Relaxed structures from a DFT study of 3-hexyne adsorbed on hydroxylated monoclinic HfO2(-111), with 2.3 terminal OH and 2.3 bridging OH per nm²

They can include metastable forms and reference structures, such as a clean host or a free molecule. Learned potentials proposed many of the starting structures, and made any amorphous part.

A slab (C6H22Hf36O78), relaxed in r2SCAN+rVV10 with the first 45 atoms held:
142
Lattice="11.8704 0 0 -4.9449 11.0328 0 0 0 35" pbc="T T F"
H 5.751 0.775 5.004
H 0.148 4.439 5
H 6.411 8.122 5.001
O 6.536 0.742 5.556
O 0.933 4.409 5.553
O 7.196 8.091 5.554
H 7.313 2.317 5.789
H 1.708 5.995 5.787
H -3.897 9.674 5.787
O 7.827 3.063 6.194
O 2.221 6.74 6.193
O -3.384 10.418 6.194
O 10.59 0.437 6.717
O 4.985 4.115 6.717
O -0.62 7.793 6.717
O 4.18 0.523 6.891
O -1.425 4.201 6.891
O 4.84 7.878 6.891
O 1.743 1.992 7.309
Hf 9.5 2.307 7.263
O 8.008 5.67 7.308
Hf 3.895 5.984 7.263
O 2.403 9.348 7.307
Hf -1.71 9.662 7.263
Hf 6.26 0.164 7.485
O 8.253 0.694 7.528
Hf 3.756 2.563 7.468
Hf 0.655 3.841 7.484
O 2.648 4.372 7.528
Hf -1.849 6.241 7.467
Hf 6.92 7.519 7.484
O -2.957 8.05 7.527
Hf 4.416 9.918 7.467
Hf 0.508 0.409 7.787
Hf 6.774 4.087 7.787
Hf 1.168 7.764 7.787
O 5.817 2.115 8.188
O 0.213 5.793 8.187
O 6.478 9.47 8.187
O -0.555 2.245 8.378
O 5.71 5.923 8.378
O 0.104 9.6 8.378
O 8.502 3.201 8.729
O 2.897 6.879 8.728
O -2.708 10.556 8.728
O 3.698 2.764 9.435
O -1.907 6.444 9.434
O 4.359 10.122 9.435
O 6.614 0.146 9.789
O 1.007 3.826 9.788
O 7.274 7.503 9.787
O 0.205 0.301 9.942
O 6.472 3.977 9.938
O 0.865 7.653 9.937
Hf 5.493 1.977 10.296
Hf -0.114 5.653 10.294
Hf 6.152 9.333 10.295
Hf 5.997 5.954 10.543
Hf 0.392 9.63 10.546
O 4.226 0.413 10.622
Hf -0.27 2.28 10.565
O -1.381 4.09 10.613
O 4.885 7.768 10.617
O 9.628 1.679 10.684
O 4.02 5.36 10.673
O -1.586 9.037 10.673
Hf 8.516 3.493 10.754
Hf 2.905 7.171 10.751
Hf -2.7 10.85 10.75
Hf 8.361 0.115 10.989
Hf 2.756 3.798 10.982
Hf -2.849 7.476 10.985
O 1.77 1.795 11.355
O 8.038 5.471 11.353
O 2.43 9.145 11.355
O 7.242 1.952 11.5
O 1.628 5.628 11.506
O -3.975 9.307 11.505
O 4.554 3.013 11.84
O -1.052 6.684 11.846
O 5.21 10.354 11.849
O -0.28 2.555 12.598
O 5.988 6.213 12.575
O 0.375 9.872 12.578
O 8.812 3.532 12.936
O 3.196 7.192 12.919
O -2.406 10.877 12.92
O 2.435 3.662 13.079
O -3.18 7.34 13.082
O 3.071 10.998 13.084
Hf 1.473 1.686 13.5
Hf 7.741 5.358 13.498
Hf 2.131 9.03 13.509
O 5.597 1.386 13.71
Hf 7.598 1.924 13.796
Hf 4.501 3.208 13.804
O -0.015 5.069 13.768
Hf 1.982 5.6 13.806
Hf -1.108 6.89 13.807
O 6.264 8.74 13.757
Hf -3.617 9.284 13.808
Hf 5.152 10.555 13.812
O 0.247 0.096 14.021
O 6.509 3.776 13.996
Hf 5.004 7.137 14.036
O 0.904 7.446 14.012
Hf -0.596 10.826 14.031
Hf -1.267 3.464 14.109
O 9.673 1.537 14.338
O 4.062 5.245 14.413
O -1.549 8.923 14.414
O 3.272 1.662 14.568
O -2.346 5.355 14.569
O 3.92 8.999 14.568
O 0.483 2.729 15.078
O 6.689 6.388 15.106
O 1.083 10.075 15.101
H 0.983 3.485 15.493
H 7.204 7.145 15.491
H 1.596 10.816 15.511
O 7.285 1.406 15.726
O 1.713 5.011 15.741
O -3.896 8.701 15.749
H 8.022 1.541 16.334
H 2.515 4.968 16.269
H -3.082 8.638 16.257
H -0.238 1.175 16.434
H 7.894 4.653 16.531
H 4.481 10.867 16.468
H -1.937 6.055 17.047
C 10.128 2.382 17.212
C 9.408 3.357 17.218
H 5.864 10.052 17.23
C 10.945 1.177 17.28
C 5.191 10.909 17.3
C 8.499 4.479 17.424
C 9.217 5.771 17.819
H 8.491 6.578 17.936
H -0.304 1.236 18.18
H 7.794 4.194 18.212
H 4.596 10.815 18.209
H -2.111 5.646 18.756

A slab (C6H22Hf36O78), relaxed in r2SCAN+rVV10 with the first 45 atoms held:
142
Lattice="11.8704 0 0 -4.9449 11.0328 0 0 0 35" pbc="T T F"
H 5.751 0.775 5.004
H 0.148 4.439 5
H 6.411 8.122 5.001
O 6.536 0.742 5.556
O 0.933 4.409 5.553
O 7.196 8.091 5.554
H 7.313 2.317 5.789
H 1.708 5.995 5.787
H -3.897 9.674 5.787
O 7.827 3.063 6.194
O 2.221 6.74 6.193
O -3.384 10.418 6.194
O 10.59 0.437 6.717
O 4.985 4.115 6.717
O -0.62 7.793 6.717
O 4.18 0.523 6.891
O -1.425 4.201 6.891
O 4.84 7.878 6.891
O 1.743 1.992 7.309
Hf 9.5 2.307 7.263
O 8.008 5.67 7.308
Hf 3.895 5.984 7.263
O 2.403 9.348 7.307
Hf -1.71 9.662 7.263
Hf 6.26 0.164 7.485
O 8.253 0.694 7.528
Hf 3.756 2.563 7.468
Hf 0.655 3.841 7.484
O 2.648 4.372 7.528
Hf -1.849 6.241 7.467
Hf 6.92 7.519 7.484
O -2.957 8.05 7.527
Hf 4.416 9.918 7.467
Hf 0.508 0.409 7.787
Hf 6.774 4.087 7.787
Hf 1.168 7.764 7.787
O 5.817 2.115 8.188
O 0.213 5.793 8.187
O 6.478 9.47 8.187
O -0.555 2.245 8.378
O 5.71 5.923 8.378
O 0.104 9.6 8.378
O 8.502 3.201 8.729
O 2.897 6.879 8.728
O -2.708 10.556 8.728
O 3.698 2.766 9.435
O -1.907 6.441 9.434
O 4.358 10.121 9.434
O 6.614 0.148 9.787
O 1.008 3.824 9.79
O 7.272 7.503 9.788
O 0.204 0.298 9.937
O 6.47 3.978 9.942
O 0.867 7.655 9.938
Hf 5.491 1.977 10.296
Hf -0.113 5.654 10.296
Hf 6.151 9.331 10.294
Hf -0.268 2.275 10.546
Hf 0.392 9.631 10.543
O 4.225 0.412 10.618
O -1.379 4.09 10.623
Hf 5.995 5.958 10.566
O 4.884 7.768 10.613
O 9.624 1.681 10.672
O 4.022 5.357 10.684
O -1.586 9.037 10.672
Hf 8.51 3.495 10.751
Hf 2.912 7.172 10.753
Hf -2.7 10.848 10.751
Hf 8.361 0.119 10.985
Hf 2.756 3.792 10.988
Hf -2.849 7.476 10.982
O 1.77 1.789 11.354
O 8.034 5.473 11.355
O 2.432 9.148 11.354
O 7.235 1.952 11.505
O 1.638 5.631 11.501
O -3.977 9.305 11.505
O 4.549 2.999 11.848
O -1.051 6.691 11.839
O 5.213 10.361 11.846
O -0.286 2.514 12.578
O 5.984 6.232 12.6
O 0.382 9.888 12.575
O 8.804 3.521 12.92
O 3.208 7.211 12.939
O -2.41 10.869 12.919
O 2.411 3.642 13.083
O -3.17 7.339 13.079
O 3.086 11.018 13.081
Hf 1.47 1.673 13.509
Hf 7.737 5.363 13.5
Hf 2.134 9.036 13.501
O -0.009 5.062 13.706
O 5.602 1.384 13.752
Hf 7.592 1.928 13.806
Hf 4.491 3.199 13.811
Hf 1.993 5.6 13.793
Hf -1.105 6.884 13.802
O 6.25 8.745 13.768
Hf -3.623 9.276 13.807
Hf 5.158 10.569 13.807
O 0.244 0.09 14.013
Hf -1.256 3.47 14.03
O 6.511 3.772 14.02
O 0.903 7.452 13.997
Hf -0.601 10.814 14.035
Hf 4.998 7.142 14.113
O 4.067 5.213 14.338
O 9.66 1.568 14.415
O -1.543 8.921 14.412
O 3.26 1.644 14.568
O -2.333 5.339 14.568
O 3.92 9.037 14.572
O 0.422 2.719 15.1
O 6.748 6.403 15.079
O 1.084 10.067 15.103
H 0.935 3.46 15.51
H 7.248 7.158 15.496
H 1.596 10.826 15.491
O 7.308 1.346 15.747
O 1.673 5.079 15.721
O -3.888 8.684 15.74
H 8.118 1.299 16.264
H 2.395 5.233 16.342
H -3.086 8.641 16.267
H 5.944 4.804 16.38
H 3.721 3.518 16.508
H 1.173 7.542 16.719
H 3.185 9.032 16.753
C 5.289 4.849 17.25
C 4.522 6.088 17.194
C 3.874 7.113 17.248
H 5.082 2.7 17.299
C 4.437 3.58 17.333
C 3.046 8.281 17.534
C 1.558 7.938 17.659
H 0.993 8.837 17.906
H 5.948 4.903 18.122
H 3.849 3.546 18.252
H 1.396 7.191 18.438
H 3.407 8.723 18.468

A slab (C6H22Hf36O78), relaxed in r2SCAN+rVV10 with the first 45 atoms held:
142
Lattice="11.8704 0 0 -4.9449 11.0328 0 0 0 35" pbc="T T F"
H 5.751 0.775 5.004
H 0.148 4.439 5
H 6.411 8.122 5.001
O 6.536 0.742 5.556
O 0.933 4.409 5.553
O 7.196 8.091 5.554
H 7.313 2.317 5.789
H 1.708 5.995 5.787
H -3.897 9.674 5.787
O 7.827 3.063 6.194
O 2.221 6.74 6.193
O -3.384 10.418 6.194
O 10.59 0.437 6.717
O 4.985 4.115 6.717
O -0.62 7.793 6.717
O 4.18 0.523 6.891
O -1.425 4.201 6.891
O 4.84 7.878 6.891
O 1.743 1.992 7.309
Hf 9.5 2.307 7.263
O 8.008 5.67 7.308
Hf 3.895 5.984 7.263
O 2.403 9.348 7.307
Hf -1.71 9.662 7.263
Hf 6.26 0.164 7.485
O 8.253 0.694 7.528
Hf 3.756 2.563 7.468
Hf 0.655 3.841 7.484
O 2.648 4.372 7.528
Hf -1.849 6.241 7.467
Hf 6.92 7.519 7.484
O -2.957 8.05 7.527
Hf 4.416 9.918 7.467
Hf 0.508 0.409 7.787
Hf 6.774 4.087 7.787
Hf 1.168 7.764 7.787
O 5.817 2.115 8.188
O 0.213 5.793 8.187
O 6.478 9.47 8.187
O -0.555 2.245 8.378
O 5.71 5.923 8.378
O 0.104 9.6 8.378
O 8.502 3.201 8.729
O 2.897 6.879 8.728
O -2.708 10.556 8.728
O 3.699 2.763 9.435
O -1.907 6.444 9.434
O 4.358 10.12 9.434
O 6.614 0.146 9.789
O 1.007 3.826 9.789
O 7.274 7.503 9.787
O 0.205 0.301 9.942
O 6.472 3.977 9.938
O 0.864 7.653 9.937
Hf 5.492 1.977 10.296
Hf -0.114 5.653 10.294
Hf 6.152 9.332 10.295
Hf 5.998 5.954 10.544
Hf 0.392 9.63 10.546
O 4.226 0.413 10.623
Hf -0.271 2.281 10.567
O -1.381 4.09 10.613
O 4.885 7.767 10.618
O 9.627 1.679 10.684
O 4.02 5.359 10.672
O -1.586 9.036 10.672
Hf -2.7 10.85 10.75
Hf 8.517 3.494 10.754
Hf 2.905 7.171 10.75
Hf 8.361 0.114 10.987
Hf 2.756 3.798 10.982
Hf -2.849 7.475 10.985
O 1.769 1.795 11.354
O 8.038 5.47 11.355
O 2.429 9.144 11.353
O 7.243 1.953 11.502
O 1.628 5.628 11.506
O -3.975 9.307 11.505
O 4.555 3.013 11.84
O -1.052 6.684 11.846
O 5.209 10.353 11.846
O -0.281 2.555 12.601
O 5.988 6.211 12.575
O 0.374 9.87 12.578
O 8.813 3.535 12.941
O 3.195 7.193 12.919
O -2.406 10.876 12.919
O 2.435 3.662 13.078
O -3.18 7.341 13.081
O 3.069 10.995 13.081
Hf 1.472 1.686 13.498
Hf 7.741 5.36 13.502
Hf 2.13 9.029 13.508
O 5.597 1.386 13.71
Hf 7.598 1.922 13.792
Hf 4.501 3.207 13.803
O -0.015 5.067 13.768
Hf 1.982 5.599 13.805
Hf -1.107 6.891 13.808
O 6.264 8.738 13.752
Hf -3.618 9.284 13.807
Hf 5.152 10.554 13.808
O 0.247 0.095 14.021
O 6.509 3.775 14
Hf 5.004 7.138 14.034
O 0.904 7.446 14.014
Hf -0.596 10.826 14.03
Hf -1.268 3.465 14.118
O 9.672 1.53 14.33
O 4.061 5.244 14.412
O -1.55 8.924 14.416
O 3.272 1.662 14.567
O -2.344 5.362 14.572
O 3.92 9 14.568
O 0.487 2.728 15.078
O 6.684 6.389 15.106
O 1.083 10.075 15.1
H 0.988 3.485 15.492
H 7.198 7.144 15.495
H 1.596 10.818 15.507
O 7.287 1.401 15.723
O 1.718 5.007 15.74
O -3.899 8.704 15.749
H 8.035 1.516 16.321
H 2.522 4.964 16.264
H -3.087 8.656 16.26
H -0.22 1.167 16.438
H 7.655 4.334 16.478
H 4.506 10.854 16.499
C 9.404 3.358 17.102
H 8.89 5.391 17.1
C 10.137 2.393 17.161
C 10.957 1.196 17.28
C 8.416 4.42 17.259
H 5.878 10.07 17.307
C 5.204 10.929 17.339
H -0.296 1.287 18.18
H 4.598 10.868 18.244
C 7.738 4.363 18.63
H 7.003 5.164 18.712
H 7.227 3.409 18.765
H 8.468 4.476 19.432

A slab (C6H22Hf36O78), relaxed in r2SCAN+rVV10 with the first 45 atoms held:
142
Lattice="11.8704 0 0 -4.9449 11.0328 0 0 0 35" pbc="T T F"
H 5.751 0.775 5.004
H 0.148 4.439 5
H 6.411 8.122 5.001
O 6.536 0.742 5.556
O 0.933 4.409 5.553
O 7.196 8.091 5.554
H 7.313 2.317 5.789
H 1.708 5.995 5.787
H -3.897 9.674 5.787
O 7.827 3.063 6.194
O 2.221 6.74 6.193
O -3.384 10.418 6.194
O 10.59 0.437 6.717
O 4.985 4.115 6.717
O -0.62 7.793 6.717
O 4.18 0.523 6.891
O -1.425 4.201 6.891
O 4.84 7.878 6.891
O 1.743 1.992 7.309
Hf 9.5 2.307 7.263
O 8.008 5.67 7.308
Hf 3.895 5.984 7.263
O 2.403 9.348 7.307
Hf -1.71 9.662 7.263
Hf 6.26 0.164 7.485
O 8.253 0.694 7.528
Hf 3.756 2.563 7.468
Hf 0.655 3.841 7.484
O 2.648 4.372 7.528
Hf -1.849 6.241 7.467
Hf 6.92 7.519 7.484
O -2.957 8.05 7.527
Hf 4.416 9.918 7.467
Hf 0.508 0.409 7.787
Hf 6.774 4.087 7.787
Hf 1.168 7.764 7.787
O 5.817 2.115 8.188
O 0.213 5.793 8.187
O 6.478 9.47 8.187
O -0.555 2.245 8.378
O 5.71 5.923 8.378
O 0.104 9.6 8.378
O 8.502 3.201 8.729
O 2.897 6.879 8.728
O -2.708 10.556 8.728
O 3.69 2.735 9.434
O -1.911 6.439 9.434
O 4.354 10.115 9.431
O 6.598 0.144 9.793
O 1.011 3.809 9.786
O 7.274 7.502 9.795
O 0.209 0.297 9.935
O 6.475 3.982 9.935
O 0.865 7.659 9.942
Hf 5.493 1.972 10.293
Hf -0.113 5.649 10.286
Hf 6.15 9.334 10.299
Hf -0.268 2.265 10.543
Hf 5.995 5.954 10.542
O -1.375 4.084 10.614
O 4.885 7.77 10.626
Hf 0.384 9.627 10.603
O 4.235 0.406 10.69
O 9.623 1.686 10.662
Hf 8.514 3.497 10.747
O 4.013 5.364 10.654
Hf 2.899 7.18 10.745
O -1.588 9.022 10.659
Hf -2.689 10.829 10.76
Hf 8.354 0.128 10.973
Hf 2.76 3.802 10.967
Hf -2.848 7.471 10.993
O 1.787 1.759 11.38
O 8.045 5.474 11.366
O 2.421 9.164 11.36
O 7.233 1.956 11.498
O 1.627 5.637 11.488
O -3.966 9.315 11.503
O 4.572 3.035 11.824
O -1.054 6.656 11.839
O 5.201 10.389 11.82
O -0.274 2.52 12.57
O 5.977 6.17 12.572
O 0.296 9.754 12.657
O 8.812 3.505 12.912
O 3.196 7.19 12.905
O 2.426 3.689 13.035
O -2.382 10.793 13.028
O -3.141 7.358 13.1
O 3.086 11.027 13.071
Hf 1.477 1.668 13.507
Hf 7.74 5.359 13.505
Hf 2.095 9.027 13.502
O 6.237 8.73 13.576
O 0.009 5.013 13.743
O 5.611 1.456 13.784
Hf 7.605 1.935 13.814
Hf 4.511 3.282 13.775
Hf 2.006 5.591 13.794
Hf -1.074 6.763 13.806
Hf -3.701 9.28 13.846
Hf 5.13 10.559 13.782
O 0.21 0.097 13.958
Hf -1.26 3.413 14.039
O 6.535 3.797 14.012
Hf 4.997 7.158 14.007
O 0.911 7.401 14.028
Hf -0.588 10.967 14.152
O 9.672 1.551 14.411
O 4.06 5.27 14.413
O 3.27 1.798 14.496
O -2.337 5.278 14.574
O 3.948 9.004 14.552
O -1.638 8.628 14.73
O 1.222 10.109 15.038
O 0.431 2.681 15.095
O 6.681 6.412 15.08
H 0.954 3.438 15.482
H 7.133 7.168 15.53
H 1.711 10.816 15.522
O 1.731 4.936 15.712
O 7.597 8.846 15.743
O 7.352 1.414 15.763
C -1.508 9.089 16.073
H 2.527 4.885 16.248
H -0.341 6.376 16.194
C -1.343 10.407 16.188
H 8.154 1.383 16.291
H -3.727 9.158 16.47
H 2.303 1.665 16.948
C -0.341 7.066 17.045
H -2.467 7.397 16.954
H 0.592 7.627 16.998
C -1.557 7.994 17.09
C 3.716 0.107 17.489
H 4.595 0.764 17.457
C 2.478 0.964 17.766
H 1.584 0.341 17.855
H -0.324 6.415 17.921
H -1.62 8.453 18.079
H -1.062 10.46 18.336
H 2.587 1.532 18.693

The free adsorbate (C6H10), relaxed in r2SCAN+rVV10:
16
C6H10
C 0.458 -2.942 -0.106
C 1.238 -1.631 -0.243
C 0.381 -0.458 -0.181
C -0.364 0.488 -0.131
C -1.221 1.66 -0.059
C -0.475 2.912 0.413
H -0.071 -2.977 0.846
H 1.134 -3.796 -0.158
H -0.279 -3.035 -0.904
H 1.788 -1.627 -1.189
H 1.993 -1.569 0.547
H -1.663 1.846 -1.043
H -2.059 1.455 0.615
H -0.054 2.756 1.406
H -1.151 3.767 0.454
H 0.344 3.15 -0.265
